Relaxed crystal structures

Ta54O (P-4m2), no spin, relaxed in r2SCAN:
{"group": "P-4m2", "cell": {"a": 9.962, "c": 9.918}, "sites": [["O", "1a", 0, 0, 0], ["Ta", "4j", 0.1836, 0, 0.9108], ["Ta", "4j", 0.1741, 0, 0.2571], ["Ta", "4j", 0.1667, 0, 0.5847], ["Ta", "2g", 0, 0.5, 0.0837], ["Ta", "2g", 0, 0.5, 0.751], ["Ta", "2g", 0, 0.5, 0.4159], ["Ta", "8l", 0.1668, 0.3344, 0.9159], ["Ta", "8l", 0.1703, 0.3366, 0.2529], ["Ta", "8l", 0.1656, 0.3333, 0.5822], ["Ta", "4k", 0.335, 0.5, 0.0837], ["Ta", "4k", 0.3338, 0.5, 0.7499], ["Ta", "4k", 0.3333, 0.5, 0.4168]]}
